Relaxed point defects in Mg3Zn2O5 (R-3m)

Each is one defect in a periodic cell, named by the atoms that it adds and removes. Nearby atoms may have rearranged, and its site needn't be the most stable one. Unless it was free, the lattice is the bulk crystal's, which may come from another functional.

O in place of one Mg atom (Mg35O61Zn24, charge -2), loosely relaxed in r2SCAN:
120
Lattice="8.985 5.1875 0 0 10.375 0 0 3.4583 12.1823" pbc="T T T"
Mg 2.994 5.173 0.011
Mg 6.081 5.182 0.025
Mg 1.46 7.823 0.007
Mg 4.481 7.768 0.012
Mg 2.905 10.369 0.025
Mg 5.987 10.36 0.011
Mg 8.983 10.353 0.027
Mg 4.501 12.955 0.013
Mg 7.523 13.012 0.008
Mg 1.539 2.56 0.131
Mg 7.439 7.751 0.132
O 3.027 3.48 1.202
O 1.503 6.029 1.179
O 4.455 6.049 1.185
O 2.986 8.637 1.179
O 5.953 8.668 1.203
O 4.527 11.237 1.186
O 7.477 11.216 1.18
O 5.995 13.824 1.18
O 8.983 8.689 1.288
O 8.983 13.699 1.282
O 7.313 6.105 1.403
O 1.669 11.292 1.402
Zn 4.517 4.347 2.435
Zn 8.984 6.843 2.376
Zn 2.957 6.915 2.43
Zn 1.436 9.529 2.371
Zn 4.465 9.534 2.437
Zn 6.024 12.103 2.431
Zn 7.547 14.718 2.372
Zn 1.502 4.308 2.476
Zn 5.929 6.927 2.515
Zn 7.482 9.495 2.478
Zn 3.055 12.116 2.512
Zn 8.984 12.067 2.456
O -0.001 5.205 3.733
O 2.987 5.184 3.719
O 1.513 7.774 3.722
O 4.492 7.771 3.716
O 0 10.357 3.728
O 5.996 10.371 3.718
O 4.492 12.959 3.716
O 7.47 12.96 3.722
O 1.5 2.608 3.753
O 5.953 5.157 3.757
O 7.484 7.796 3.755
O 3.029 10.346 3.755
Mg 0 3.445 4.889
Mg 2.99 3.455 4.896
Mg 4.485 6.037 4.894
Mg 7.484 6.037 4.867
Mg 1.494 6.05 4.894
Mg 2.994 8.641 4.874
Mg 5.991 8.643 4.897
Mg 1.499 11.227 4.867
Mg 4.497 11.224 4.893
Mg 7.488 11.237 4.896
Mg 5.989 13.827 4.875
Mg 8.983 13.826 4.87
O 1.501 4.319 6.092
O 3.013 6.917 6.081
O 5.981 6.904 6.1
O 1.498 9.494 6.095
O 4.494 9.499 6.104
O 7.481 9.505 6.091
O 3.002 12.092 6.101
O 5.969 12.104 6.082
O 8.983 12.11 6.085
O 4.488 14.686 6.103
O 7.483 14.68 6.096
O 8.983 17.258 6.076
Mg 2.996 5.185 7.293
Mg 7.488 7.746 7.285
Mg 1.505 7.778 7.283
Mg 4.485 7.771 7.307
Mg 2.991 10.358 7.299
Mg 5.987 10.372 7.293
Mg 8.983 10.362 7.327
Mg 1.492 12.934 7.285
Mg 4.497 12.96 7.307
Mg 7.476 12.965 7.284
Mg 5.991 15.547 7.3
Mg 8.982 15.563 7.303
O 1.545 6.081 8.398
O 8.983 8.562 8.388
O 7.436 11.267 8.402
O 3.016 13.834 8.448
O 4.495 6.036 8.486
O 2.99 8.64 8.487
O 5.965 8.646 8.45
O 1.503 11.206 8.458
O 4.486 11.225 8.486
O 5.991 13.827 8.489
O 8.984 13.843 8.473
O 7.477 16.394 8.46
Zn 1.585 4.174 9.723
Zn 5.942 6.855 9.741
Zn 7.402 9.367 9.721
Zn 3.039 12.042 9.74
Zn 8.984 12.215 9.675
Zn 2.938 6.866 9.756
Zn 1.502 9.542 9.757
Zn 4.486 9.463 9.772
Zn 6.041 12.056 9.758
Zn -0.001 12.179 9.819
Zn 4.497 14.653 9.771
Zn 7.481 14.729 9.757
O 0.004 5.172 10.301
O 7.357 7.68 10.892
O 1.625 12.868 10.895
O 2.979 5.163 11.028
O 1.477 7.738 11.028
O 4.457 7.754 11
O 3.003 10.326 11.01
O 6.003 10.349 11.027
O 4.524 12.944 11.001
O 7.505 12.926 11.028
O 5.98 15.515 11.01
O 8.983 15.542 11.007
O 8.978 10.145 11.749

O in place of one Mg atom (Mg35O61Zn24, charge -4), loosely relaxed in r2SCAN:
120
Lattice="8.985 5.1875 0 0 10.375 0 0 3.4583 12.1823" pbc="T T T"
Mg 0.037 5.194 0.005
O 8.37 14.469 0.005
Mg 1.202 8.123 0.145
O 0.008 3.464 1.187
O 3.018 3.478 1.174
O 1.508 5.971 1.192
O 4.408 6.106 1.236
O 3.041 8.693 1.155
O 5.989 8.687 1.174
O 7.486 11.201 1.184
O 4.539 11.263 1.181
O 5.979 13.828 1.156
O 7.37 6.23 1.319
O 1.637 11.339 1.286
O 0.384 8.361 1.916
Zn 7.87 14.762 1.965
Zn 0.017 1.695 2.394
Zn 1.56 4.294 2.439
Zn 4.578 4.4 2.389
Zn 2.878 6.963 2.427
Zn 7.468 9.432 2.447
Zn 4.524 9.512 2.422
Zn 3.057 12.167 2.433
Zn 5.922 6.889 2.461
Zn 1.627 9.655 2.481
Zn 6.044 12.154 2.454
Zn 8.976 11.882 2.588
O 1.504 2.603 3.735
O 3 5.136 3.732
O 5.942 5.189 3.738
O 4.523 7.793 3.714
O 7.5 7.8 3.746
O 0.02 10.428 3.741
O 3.02 10.37 3.734
O 5.993 10.352 3.709
O 4.49 12.947 3.701
O 0.003 5.126 3.759
O 7.446 12.865 3.78
O 1.652 7.666 3.925
Mg 7.479 6.027 4.843
Mg 0.02 8.615 4.782
Mg 6.015 13.835 4.823
Mg 3.004 3.444 4.888
Mg 1.534 6.006 4.941
Mg 4.479 6.038 4.868
Mg 3.021 8.634 4.906
Mg 6.002 8.627 4.897
Mg 8.983 8.612 4.913
Mg 1.494 11.246 4.906
Mg 4.493 11.234 4.868
Mg 7.477 11.209 4.916
O 4.459 9.527 6.041
O 1.503 4.308 6.107
O 3.028 6.875 6.141
O 5.977 6.896 6.07
O 1.495 9.507 6.09
O 7.487 9.511 6.095
O 0 12.105 6.109
O 2.996 12.101 6.085
O 5.966 12.089 6.089
O 8.981 12.071 6.116
O 4.494 14.671 6.081
O 7.491 14.663 6.052
Mg 5.988 15.526 7.239
Mg 0.003 5.182 7.306
Mg 2.985 5.164 7.315
Mg 1.484 7.785 7.29
Mg 4.457 7.776 7.259
Mg 2.992 10.358 7.303
Mg 5.952 10.391 7.265
Mg 4.484 12.966 7.287
Mg 7.484 12.974 7.272
Mg 8.984 15.574 7.311
Mg 7.461 7.762 7.387
Mg 1.482 12.943 7.361
O 5.84 8.723 8.265
O 4.46 6.004 8.435
O 1.528 11.196 8.431
O 7.454 11.26 8.434
O 3.014 13.842 8.443
O 7.435 16.329 8.38
O 0.028 3.493 8.452
O 1.503 6.055 8.463
O 2.96 8.627 8.453
O 4.487 11.267 8.461
O 5.981 13.818 8.457
O 8.971 13.818 8.463
Zn 5.814 6.785 9.591
Zn 2.926 6.948 9.748
Zn 0.012 6.999 9.735
Zn 7.522 9.666 9.682
Zn 3.007 12.02 9.721
Zn 4.44 14.635 9.742
Zn 7.503 14.761 9.704
Zn 1.442 4.311 9.814
Zn 4.587 9.426 9.755
Zn 1.508 9.618 9.777
Zn 5.986 12.127 9.753
Zn 8.858 17.622 10.216
O 7.054 7.931 10.3
O 3.074 10.329 10.948
O 8.984 10.541 10.888
O 1.716 12.949 10.862
O 2.99 5.195 11
O 4.401 7.746 10.977
O 1.494 7.81 11.005
O 6.01 10.422 11.023
O 4.537 12.981 11.003
O 7.485 13.016 10.997
O 5.955 15.531 10.993
O 8.977 15.548 11.009
Mg 6.449 8.56 12.05
Mg 1.465 6.009 12.179
Mg 4.477 6.089 12.168
Mg 3.013 8.684 12.18
Mg 4.48 11.212 12.179
Mg 7.518 11.231 12.181
Mg 5.983 13.815 12.179
Mg 2.973 13.855 12.179
Mg 7.404 16.294 12.171

O in place of one Mg atom (Mg35O61Zn24, charge +1, atomic moments summing to 0.9 μB), loosely relaxed in r2SCAN:
120
Lattice="8.985 5.1875 0 0 10.375 0 0 3.4583 12.1823" pbc="T T T"
Mg 4.481 2.597 0.003
Mg 2.953 10.383 -0.001
Mg 5.985 10.36 0
Mg 5.967 5.229 0.077
O 8.915 14.009 0.936
O 0.004 3.458 1.185
O 3.003 3.494 1.172
O 1.447 6.116 1.175
O 4.451 6.069 1.194
O 2.96 8.659 1.166
O 5.978 8.665 1.189
O 4.53 11.25 1.171
O 7.521 11.256 1.201
O 6.022 13.844 1.188
O 7.328 6.142 1.334
O 1.604 11.289 1.278
Zn 0.009 1.67 2.376
Zn 1.5 4.272 2.447
Zn 2.966 6.925 2.427
Zn 4.491 9.541 2.435
Zn 1.554 9.589 2.446
Zn 4.467 4.336 2.451
Zn 0 6.773 2.526
Zn 5.936 6.97 2.493
Zn 7.482 9.46 2.452
Zn 3.012 12.131 2.452
Zn 5.985 12.099 2.453
Zn 7.415 14.757 2.49
O 1.461 7.79 3.637
O 1.487 2.584 3.722
O 2.97 5.185 3.696
O 5.956 5.181 3.735
O 4.487 7.778 3.702
O 7.475 7.777 3.73
O 8.981 10.337 3.727
O 3.019 10.357 3.728
O 6 10.371 3.707
O 4.49 12.966 3.695
O 7.51 12.968 3.654
O 8.975 15.536 3.672
Mg 2.983 3.446 4.888
Mg 1.494 6.028 4.893
Mg 4.473 6.041 4.893
Mg 7.481 6.056 4.892
Mg 2.994 8.641 4.878
Mg 5.991 8.644 4.904
Mg 8.982 8.62 4.893
Mg 1.5 11.237 4.884
Mg 4.494 11.229 4.888
Mg 7.482 11.219 4.898
Mg 5.978 13.826 4.887
Mg 8.983 13.829 4.866
O 1.489 4.305 6.101
O 2.983 6.913 6.066
O 5.981 6.91 6.11
O 1.495 9.49 6.071
O 4.504 9.496 6.11
O 7.485 9.496 6.114
O 3.003 12.09 6.09
O 5.99 12.1 6.074
O 8.982 12.1 6.069
O 4.48 14.687 6.084
O 7.485 14.692 6.086
O 8.978 17.273 6.102
Mg 0.004 5.179 7.299
Mg 2.976 5.168 7.3
Mg 1.497 7.766 7.282
Mg 4.477 7.768 7.288
Mg 7.487 7.771 7.315
Mg 0.004 10.358 7.28
Mg 2.998 10.354 7.283
Mg 5.994 10.368 7.303
Mg 1.507 12.955 7.294
Mg 4.499 12.964 7.284
Mg 7.484 12.961 7.284
Mg 5.977 15.544 7.283
O 1.511 11.197 8.446
O 7.47 11.248 8.448
O 1.495 6.043 8.455
O 4.462 6.029 8.454
O 0 8.64 8.468
O 3.005 8.622 8.477
O 6.021 8.617 8.546
O 8.971 8.613 8.513
O 4.499 11.227 8.482
O 3.002 13.814 8.461
O 5.989 13.835 8.474
O 7.475 16.437 8.523
Zn 5.871 6.84 9.653
Zn 0.01 6.945 9.722
Zn 2.946 6.886 9.733
Zn 1.517 9.486 9.722
Zn 7.539 9.593 9.736
Zn 0.089 12.058 9.686
Zn 3.072 12.077 9.689
Zn 6.026 12.109 9.746
Zn 4.456 14.657 9.733
Zn 7.488 14.681 9.726
Zn 1.441 4.297 9.806
Zn 4.512 9.482 9.752
O 1.66 12.871 10.846
O 8.981 10.493 10.901
O 2.996 5.185 10.995
O 1.526 7.805 11.003
O 4.575 7.768 11.002
O 3.032 10.346 10.982
O 6.026 10.347 11.012
O 4.523 12.962 10.993
O 7.482 13.002 11.009
O 5.989 15.595 10.978
O 8.981 15.592 10.991
O 7.679 7.804 11.239
Mg 1.55 11.237 12.101
Mg 1.466 5.993 12.181
Mg 0.013 8.635 12.175
Mg 2.995 8.643 12.179
Mg 4.502 11.249 12.18
Mg 7.523 11.204 12.181
Mg 7.424 16.314 12.179
O 8.736 18.577 12.179

O in place of one Mg atom (Mg35O61Zn24, charge -1, atomic moments summing to 0.9 μB), loosely relaxed in r2SCAN:
120
Lattice="8.985 5.1875 0 0 10.375 0 0 3.4583 12.1823" pbc="T T T"
Mg 2.997 5.184 0.013
Mg 6.061 5.178 0.001
Mg 1.459 7.834 0.002
Mg 4.479 7.774 0.01
Mg 2.922 10.366 0.001
Mg 5.986 10.371 0.013
Mg 8.984 10.373 0.025
Mg 4.504 12.961 0.01
Mg 7.523 13.021 0.002
Mg 1.553 2.596 0.131
Mg 7.429 7.785 0.131
O 3.03 3.483 1.207
O 1.507 6.032 1.181
O 4.475 6.058 1.189
O 2.982 8.648 1.178
O 5.951 8.671 1.207
O 8.984 8.675 1.246
O 4.508 11.246 1.187
O 7.475 11.219 1.182
O 6 13.836 1.178
O 8.983 13.709 1.279
O 7.329 6.121 1.364
O 1.654 11.31 1.364
Zn 0 1.688 2.414
Zn 4.515 4.346 2.436
Zn 2.955 6.92 2.432
Zn 1.437 9.522 2.371
Zn 4.467 9.534 2.436
Zn 6.026 12.109 2.431
Zn 7.546 14.709 2.371
Zn 1.501 4.321 2.472
Zn 5.924 6.929 2.507
Zn 7.482 9.509 2.472
Zn 3.059 12.116 2.507
Zn 8.984 12.076 2.459
O 1.499 2.601 3.734
O 2.991 5.182 3.716
O 5.968 5.169 3.73
O 1.511 7.77 3.725
O 4.491 7.771 3.712
O 7.483 7.788 3.733
O 3.015 10.356 3.73
O 5.992 10.371 3.716
O 8.984 10.382 3.726
O 4.492 12.959 3.712
O 7.471 12.958 3.725
O 8.984 15.552 3.711
Mg 2.992 3.454 4.894
Mg 1.496 6.047 4.893
Mg 4.485 6.037 4.892
Mg 7.484 6.035 4.87
Mg 2.989 8.64 4.874
Mg 5.989 8.642 4.893
Mg 8.984 8.634 4.887
Mg 1.497 11.224 4.87
Mg 4.497 11.225 4.892
Mg 7.486 11.235 4.893
Mg 5.993 13.827 4.874
Mg 8.983 13.824 4.872
O 1.499 4.315 6.093
O 3.001 6.908 6.096
O 5.982 6.903 6.092
O 1.496 9.492 6.09
O 4.488 9.498 6.096
O 7.483 9.502 6.093
O 3 12.089 6.092
O 5.981 12.096 6.096
O 8.984 12.097 6.099
O 4.494 14.685 6.096
O 7.485 14.68 6.091
O 8.983 17.266 6.074
Mg 2.997 5.18 7.293
Mg 7.488 7.744 7.285
Mg 1.5 7.772 7.292
Mg 4.483 7.767 7.3
Mg 2.988 10.356 7.296
Mg 5.985 10.367 7.293
Mg 8.983 10.354 7.314
Mg 1.493 12.932 7.285
Mg 4.499 12.954 7.301
Mg 7.482 12.959 7.292
Mg 5.992 15.544 7.295
Mg 8.983 15.559 7.301
O 5.957 8.642 8.441
O 8.983 8.591 8.416
O 3.023 13.83 8.441
O 1.512 6.045 8.458
O 4.489 6.031 8.487
O 2.981 8.629 8.488
O 1.5 11.208 8.456
O 4.491 11.218 8.487
O 7.469 11.233 8.458
O 6 13.817 8.487
O 8.983 13.834 8.476
O 7.48 16.395 8.455
Zn 1.596 4.19 9.687
Zn 5.946 6.854 9.731
Zn 7.387 9.377 9.687
Zn 3.036 12.041 9.731
Zn 8.983 12.209 9.696
Zn 2.957 6.884 9.763
Zn 1.5 9.546 9.753
Zn 4.48 9.468 9.763
Zn 6.024 12.072 9.762
Zn 4.503 14.656 9.763
Zn 7.482 14.733 9.752
Zn 8.984 17.363 9.82
O 0 5.135 10.482
O 7.357 7.695 10.878
O 1.626 12.883 10.878
O 2.962 5.172 11.024
O 1.472 7.732 11.032
O 4.458 7.764 11.003
O 3.006 10.331 11.01
O -0.001 10.358 11.003
O 6.022 10.36 11.023
O 7.511 12.92 11.031
O 4.525 12.952 11.003
O 5.978 15.518 11.009
O 8.982 9.961 11.862

O in place of one Mg atom (Mg35O61Zn24, charge -3, atomic moments summing to 0.9 μB), loosely relaxed in r2SCAN:
120
Lattice="8.985 5.1875 0 0 10.375 0 0 3.4583 12.1823" pbc="T T T"
Mg 0.026 5.195 0.006
Mg 7.518 7.753 -0.001
O 8.423 14.537 0.016
Mg 1.365 7.964 0.06
O 0.008 3.464 1.181
O 3.018 3.481 1.175
O 1.521 5.995 1.188
O 4.467 6.07 1.184
O 3.039 8.671 1.168
O 5.986 8.693 1.18
O 7.488 11.217 1.181
O 4.531 11.264 1.18
O 5.992 13.83 1.171
O 7.352 6.209 1.321
O 1.634 11.328 1.287
O 0.278 8.404 1.7
Zn 7.71 14.752 2.141
Zn 0.009 1.673 2.364
Zn 1.538 4.288 2.431
Zn 4.552 4.38 2.407
Zn 2.929 6.942 2.425
Zn 4.507 9.535 2.422
Zn 7.477 9.456 2.441
Zn 3.046 12.159 2.442
Zn 5.935 6.923 2.468
Zn 1.572 9.615 2.451
Zn 6.037 12.133 2.453
Zn 0.014 6.761 2.569
O 1.498 2.604 3.73
O 0.004 5.151 3.742
O 3.001 5.16 3.717
O 5.964 5.178 3.725
O 4.506 7.782 3.707
O 7.496 7.806 3.741
O 0.006 10.401 3.731
O 3.007 10.361 3.729
O 5.99 10.363 3.714
O 4.488 12.955 3.705
O 1.59 7.704 3.846
O 7.459 12.905 3.761
Mg 7.484 6.039 4.848
Mg 0.009 8.628 4.829
Mg 6.009 13.834 4.84
Mg 2.998 3.45 4.886
Mg 1.523 6.026 4.922
Mg 4.49 6.036 4.873
Mg 3.003 8.632 4.891
Mg 5.999 8.635 4.891
Mg 8.984 8.621 4.897
Mg 1.49 11.244 4.89
Mg 4.489 11.233 4.876
Mg 7.479 11.222 4.908
O 1.501 4.315 6.098
O 3.018 6.891 6.119
O 5.982 6.901 6.073
O 1.494 9.505 6.091
O 4.471 9.514 6.059
O 7.487 9.511 6.095
O -0.001 12.102 6.102
O 2.994 12.097 6.086
O 5.973 12.091 6.092
O 8.982 12.083 6.111
O 4.496 14.681 6.081
O 7.491 14.676 6.07
Mg 0.002 5.18 7.31
Mg 2.989 5.169 7.313
Mg 1.491 7.781 7.295
Mg 4.47 7.78 7.269
Mg 7.474 7.768 7.344
Mg 2.987 10.362 7.298
Mg 5.968 10.373 7.285
Mg 1.493 12.952 7.341
Mg 4.49 12.966 7.287
Mg 7.484 12.967 7.285
Mg 5.994 15.538 7.261
Mg 8.983 15.57 7.312
O 5.894 8.683 8.341
O 4.474 6.024 8.45
O 1.508 11.208 8.446
O 7.458 11.242 8.447
O 3.02 13.842 8.439
O 7.46 16.367 8.414
O 0.019 3.469 8.453
O 1.507 6.052 8.459
O 2.976 8.633 8.463
O 4.487 11.246 8.466
O 5.986 13.822 8.46
O 8.977 13.818 8.47
Zn 5.861 6.846 9.616
Zn 0.009 6.977 9.734
Zn 4.545 9.458 9.749
Zn 7.53 9.603 9.731
Zn 3.032 12.048 9.71
Zn 4.451 14.649 9.744
Zn 7.49 14.743 9.719
Zn 1.439 4.299 9.825
Zn 2.94 6.927 9.752
Zn 1.511 9.584 9.764
Zn 6.003 12.124 9.756
Zn 8.932 17.496 10.023
O 7.152 7.869 10.512
O 0.001 5.342 10.893
O 1.706 12.927 10.851
O 2.994 5.194 11.001
O 1.501 7.811 11.002
O 4.43 7.77 10.988
O 3.026 10.356 10.988
O 5.991 10.418 11.007
O 4.538 12.983 11
O 7.489 13.012 10.999
O 5.965 15.543 10.996
O 8.981 15.562 11.001
Mg 6.199 8.624 12.123
Mg 1.466 6.002 12.18
Mg 4.482 6.077 12.171
Mg 3.007 8.67 12.179
Mg 4.491 11.234 12.179
Mg 2.957 13.845 12.179
Mg 5.988 13.825 12.181
Mg 7.434 16.346 12.168

O in place of one Zn atom (Mg36O61Zn23, charge +2), loosely relaxed in r2SCAN:
120
Lattice="8.985 5.1875 0 0 10.375 0 0 3.4583 12.1823" pbc="T T T"
Mg 1.483 7.789 0.002
Mg 4.472 7.765 0.003
Mg 2.966 10.368 0.003
Mg 4.511 12.956 0.002
O 1.542 6.019 1.115
O 8.968 13.928 1.096
O 3.011 3.452 1.189
O 4.497 6.048 1.179
O 7.479 6.08 1.19
O 2.981 8.642 1.171
O 6.009 8.702 1.185
O 8.974 8.695 1.198
O 4.544 11.227 1.19
O 1.495 11.258 1.179
O 6.025 13.796 1.195
O 7.746 11.385 1.376
O 8.673 11.9 2.136
Zn 0.007 1.683 2.449
Zn 1.486 4.343 2.449
Zn 4.467 4.349 2.446
Zn 5.963 6.878 2.447
Zn 4.466 9.494 2.447
Zn 7.495 14.657 2.445
Zn 2.893 6.939 2.462
Zn 1.443 9.404 2.459
Zn 7.479 9.365 2.529
Zn 2.943 12.091 2.451
Zn 5.861 12.157 2.529
O 1.477 2.584 3.699
O 2.97 5.189 3.687
O 5.972 5.168 3.699
O 7.484 7.744 3.721
O 4.522 7.782 3.683
O 8.957 10.289 3.708
O 3.002 10.391 3.687
O 6.019 10.39 3.656
O 4.461 12.979 3.721
O 7.415 12.969 3.699
O 8.972 15.539 3.692
O 1.573 7.83 3.75
Mg 1.475 6.077 4.847
Mg 0.012 8.607 4.848
Mg 0.002 3.403 4.934
Mg 2.968 3.464 4.895
Mg 7.478 6.016 4.897
Mg 4.475 6.058 4.891
Mg 5.984 8.632 4.9
Mg 3.005 8.651 4.897
Mg 1.495 11.212 4.894
Mg 4.478 11.237 4.9
Mg 7.5 11.243 4.86
Mg 5.947 13.857 4.928
O 1.484 4.317 6.084
O 4.479 4.325 6.098
O 2.997 6.911 6.097
O 5.989 6.907 6.097
O 1.492 9.508 6.102
O 4.498 9.512 6.082
O 7.482 9.505 6.08
O 2.987 12.102 6.096
O 5.983 12.105 6.081
O 8.98 12.1 6.073
O 7.478 14.682 6.093
O 8.977 17.27 6.1
Mg 0.001 5.188 7.279
Mg 2.989 5.187 7.285
Mg 1.498 7.777 7.289
Mg 4.488 7.776 7.296
Mg 7.481 7.773 7.304
Mg 2.986 10.37 7.297
Mg 5.988 10.376 7.285
Mg 1.496 12.958 7.304
Mg 4.48 12.969 7.304
Mg 7.487 12.967 7.287
Mg 8.984 15.549 7.297
Mg 5.985 15.561 7.309
O 1.499 6.044 8.472
O 4.502 6.047 8.499
O 2.999 8.641 8.484
O 5.984 8.654 8.475
O 8.98 8.65 8.475
O 1.491 11.233 8.498
O 4.484 11.233 8.473
O 7.486 11.246 8.476
O 2.988 13.83 8.479
O 5.985 13.827 8.495
O 8.983 13.825 8.493
O 7.486 16.423 8.501
Zn 1.505 4.326 9.717
Zn 0.005 6.904 9.711
Zn 3 6.899 9.722
Zn 5.987 6.922 9.723
Zn 1.506 9.507 9.715
Zn 4.495 9.507 9.722
Zn 7.485 9.529 9.712
Zn 0.007 12.117 9.717
Zn 2.991 12.094 9.727
Zn 5.985 12.087 9.714
Zn 4.48 14.695 9.72
Zn 7.486 14.691 9.738
O 0.002 5.233 10.996
O 3.014 5.177 11.003
O 1.536 7.765 10.981
O 4.531 7.769 11.002
O 7.489 7.833 10.976
O 2.987 10.359 10.998
O 5.986 10.404 10.997
O 4.455 12.948 10.981
O 1.481 12.979 10.988
O 8.975 15.559 11.04
O 7.489 13.02 11.058
O 6.034 15.542 11.067
Mg 0.007 3.536 12.139
Mg 0.097 8.603 12.102
Mg 3.057 8.615 12.139
Mg 5.878 13.77 12.087
Mg 7.503 16.539 12.107
Mg 1.522 6.054 12.179
Mg 6.002 8.672 12.174
Mg 7.481 11.267 12.18

O in place of one Zn atom (Mg36O61Zn23, charge -2), loosely relaxed in r2SCAN:
120
Lattice="8.985 5.1875 0 0 10.375 0 0 3.4583 12.1823" pbc="T T T"
Mg 0.004 0.053 -0.001
Mg 1.537 2.589 0.016
Mg 0.126 5.169 0.02
Mg 6.006 5.243 0.013
Mg 4.479 7.786 0.024
Mg 7.508 7.82 0.034
Mg 2.954 10.365 0.013
Mg 4.508 12.969 0.024
Mg 1.45 7.745 0.094
O 6.951 11.565 1.028
O 1.694 5.989 1.098
O 8.973 13.956 1.096
O 0.078 3.377 1.167
O 3.028 3.448 1.173
O 4.531 6.095 1.17
O 7.49 6.099 1.178
O 2.989 8.648 1.172
O 6.001 8.684 1.189
O 1.496 11.231 1.169
O 4.389 11.23 1.162
O 5.947 13.954 1.161
O 8.174 11.017 1.608
Zn 0.032 1.702 2.435
Zn 4.477 4.362 2.428
Zn 1.408 4.465 2.442
Zn 2.884 6.927 2.445
Zn 5.99 6.892 2.448
Zn 1.431 9.394 2.44
Zn 4.493 9.537 2.443
Zn 2.961 12.107 2.434
Zn 7.54 14.56 2.434
Zn 7.546 9.44 2.558
Zn 5.959 12.195 2.576
O 1.517 2.545 3.725
O 3.021 5.183 3.718
O 5.984 5.197 3.723
O 4.524 7.789 3.707
O 7.494 7.755 3.731
O 0.004 10.365 3.713
O 3.023 10.38 3.719
O 6.002 10.373 3.73
O 4.477 12.972 3.734
O 1.593 7.83 3.769
O 7.392 13.032 3.795
O 0.078 5.034 3.873
Mg 1.488 6.073 4.833
Mg 0.008 8.595 4.816
Mg 7.567 11.255 4.789
Mg 0.038 3.406 4.928
Mg 2.983 3.458 4.874
Mg 7.492 6.026 4.875
Mg 4.496 6.062 4.875
Mg 6.004 8.646 4.894
Mg 3.021 8.654 4.881
Mg 1.515 11.21 4.875
Mg 4.505 11.239 4.897
Mg 5.979 13.857 4.917
O 1.535 4.297 6.142
O 0.011 6.922 6.1
O 3.012 6.913 6.103
O 6 6.915 6.108
O 1.506 9.517 6.112
O 4.502 9.508 6.106
O 7.488 9.493 6.123
O 0.01 12.09 6.112
O 3.006 12.094 6.113
O 5.987 12.102 6.12
O 4.501 14.697 6.112
O 7.492 14.71 6.123
Mg 0.011 5.186 7.277
Mg 3 5.187 7.287
Mg 1.505 7.785 7.284
Mg 4.496 7.782 7.295
Mg 7.494 7.779 7.307
Mg 0.005 10.367 7.296
Mg 3 10.372 7.303
Mg 6.008 10.381 7.285
Mg 1.517 12.961 7.311
Mg 4.499 12.964 7.306
Mg 7.496 12.97 7.285
Mg 6 15.565 7.31
O 0.009 3.459 8.478
O 1.501 6.053 8.467
O 4.49 6.059 8.461
O 0.005 8.648 8.494
O 2.999 8.647 8.473
O 5.991 8.653 8.48
O 1.499 11.236 8.486
O 4.501 11.236 8.479
O 7.499 11.249 8.483
O 3.012 13.828 8.491
O 6 13.827 8.491
O 7.501 16.433 8.492
Zn 1.498 4.328 9.732
Zn 0.009 6.926 9.743
Zn 3.002 6.912 9.729
Zn 5.983 6.934 9.732
Zn 4.5 9.526 9.735
Zn 7.495 9.532 9.735
Zn 5.997 12.106 9.74
Zn 4.479 14.71 9.73
Zn 1.51 9.52 9.755
Zn 0.017 12.111 9.752
Zn 2.989 12.096 9.763
Zn 7.487 14.709 9.781
O 5.937 15.6 10.924
O 0.007 5.209 10.977
O 2.987 5.189 10.98
O 1.526 7.769 10.965
O 4.506 7.803 10.976
O 7.482 7.832 10.965
O 3.01 10.383 10.97
O 6.001 10.414 10.995
O 1.495 12.975 10.976
O 4.474 12.958 10.988
O 7.5 13.005 11.039
O 8.975 15.565 11.028
Mg 5.892 13.808 12.139
Mg 3.067 8.632 12.172
Mg 7.506 16.559 12.164
